Relaxed surfaces of AgMg2AlTe4 (I-42m)

Miller indices refer to the conventional cell with roughly a = 6.5 Å, c = 12.6 Å. A slab's termination, or an adsorbate's site, needn't be the most stable one. Unless it was free, the lattice is the bulk crystal's, which may come from another functional.

A (110) slab (3 Ag, 3 Al, 6 Mg and 12 Te atoms), relaxed in r2SCAN+rVV10 with the first 8 atoms held:
24
Lattice="7.6823 0 0 -2.347 7.315 0 0 0 25.8277" pbc="T T F"
Ag 0 0 11.727
Te 2.609 1.035 11.727
Al 2.668 3.658 11.727
Te 5.146 4.515 11.727
Te 1.458 4.54 13.88
Mg 3.841 0 13.991
Mg -1.174 3.658 13.991
Te 6.472 0.882 14.101
Te 2.552 0.784 7.005
Te 5.369 4.645 7.005
Al -1.969 7.039 7.792
Ag 3.083 3.355 7.85
Mg 3.779 0.044 9.378
Te 6.429 0.914 9.381
Mg 6.448 3.703 9.378
Te 1.399 4.583 9.641
Te 2.483 0.948 16.225
Te 5.191 4.661 16.225
Al -2.312 7.289 16.256
Ag 2.385 3.864 16.47
Mg -0.677 3.491 17.943
Mg 1.804 6.893 17.943
Te 6.593 0.794 18.459
Te 1.558 4.467 19.028

A (102) slab (5 Ag, 5 Al, 10 Mg and 20 Te atoms), relaxed in r2SCAN+rVV10:
40
Lattice="6.4022 0 0 0 17.8339 0 0 0 23.4989" pbc="T T F"
Te 4.904 8.917 6.912
Te 4.704 13.403 6.943
Te 4.994 4.282 7.186
Te 4.74 17.563 7.295
Ag 3.693 6.66 7.825
Mg 3.563 11.038 7.823
Mg 3.579 2.144 8.009
Al 3.581 15.387 8.007
Mg 6.189 8.769 9.291
Al 6.291 4.356 9.404
Te 1.409 6.484 9.389
Ag 5.98 13.175 9.41
Te 1.391 2.171 9.598
Te 1.465 11.031 9.603
Te 1.55 15.332 9.57
Mg 6.379 17.635 9.568
Te 4.817 4.33 11.617
Mg 3.078 6.527 11.569
Ag 3.214 2.022 11.749
Te 4.595 8.852 11.661
Al 2.969 10.939 11.749
Te 4.595 13.026 11.838
Mg 3.078 15.351 11.93
Te 4.817 17.548 11.882
Te 1.391 1.873 13.901
Mg 6.379 4.243 13.931
Te 1.55 6.546 13.929
Te 1.465 10.847 13.896
Ag 5.98 8.703 14.089
Te 1.409 15.394 14.11
Al 6.291 17.522 14.095
Mg 6.189 13.109 14.208
Mg 3.579 1.901 15.489
Al 3.581 6.491 15.491
Mg 3.563 10.84 15.676
Ag 3.693 15.218 15.674
Te 4.74 4.315 16.204
Te 4.994 17.596 16.312
Te 4.704 8.475 16.556
Te 4.904 12.962 16.587

A (101) slab (6 Ag, 6 Al, 12 Mg and 24 Te atoms), relaxed in r2SCAN+rVV10 with the first 26 atoms held:
48
Lattice="7.6823 0 0 -2.347 11.6398 0 0 0 31.47" pbc="T T F"
Mg 3.841 5.282 11.467
Mg -1.174 11.102 11.467
Te 1.21 4.642 12.085
Te 3.878 10.462 12.085
Ag 5.015 1.223 12.89
Ag 0 7.043 12.89
Te 2.406 0.572 13.695
Te 5.074 6.392 13.695
Mg 1.174 2.983 14.312
Mg 3.841 8.803 14.312
Te 6.225 2.515 15.068
Te 1.21 8.334 15.068
Al 5.015 4.744 15.735
Al 0 10.564 15.735
Te 2.536 4.205 16.402
Te 5.203 10.025 16.402
Mg 6.188 0.685 17.157
Mg 1.174 6.505 17.157
Te 3.557 0.045 17.775
Te 6.225 5.864 17.775
Ag 2.347 2.446 18.58
Ag 5.015 8.265 18.58
Te -0.262 1.795 19.385
Te 2.406 7.615 19.385
Mg 6.188 4.206 20.002
Mg 1.174 10.026 20.002
Te 0.107 5.041 7.814
Te 2.535 10.593 7.77
Ag 7.195 0.028 8.32
Mg 4.15 1.221 9.065
Mg -1.11 7.012 9.153
Te 3.833 6.978 9.273
Te 1.424 1.403 9.461
Al 0.087 3.676 9.923
Al 2.753 9.217 10.024
Te 5.323 2.998 10.737
Te 0.225 8.826 10.732
Te 3.524 3.801 20.713
Te -1.5 9.642 20.753
Al 7.382 0.286 21.54
Al 2.224 5.985 21.458
Te 2.448 11.486 22.006
Te -0.182 5.315 22.197
Mg 5.759 7.411 22.268
Mg 2.867 1.805 22.442
Ag 2.759 9.146 23.129
Te 3.492 6.699 23.647
Te 0.637 1.177 23.713

A (001) slab (3 Ag, 3 Al, 6 Mg and 12 Te atoms), relaxed in r2SCAN+rVV10:
24
Lattice="6.4022 0 0 0 6.4022 0 0 0 33.0204" pbc="T T F"
Te 1.875 1.557 8.682
Te 4.527 4.845 8.682
Mg 0 3.201 9.622
Ag 0 0 10.119
Al 3.201 3.201 10.17
Te 4.776 1.735 11.792
Te 1.626 4.667 11.792
Mg 3.201 0 13.317
Mg 0 3.201 13.496
Te 1.553 1.495 15.012
Te 4.849 4.907 15.012
Al 0 0 16.51
Ag 3.201 3.201 16.51
Te 4.849 1.495 18.008
Te 1.553 4.907 18.008
Mg 0 3.201 19.524
Mg 3.201 0 19.703
Te 1.626 1.735 21.229
Te 4.776 4.667 21.229
Ag 0 0 22.901
Al 3.201 3.201 22.85
Mg 0 3.201 23.399
Te 4.527 1.557 24.339
Te 1.875 4.845 24.339
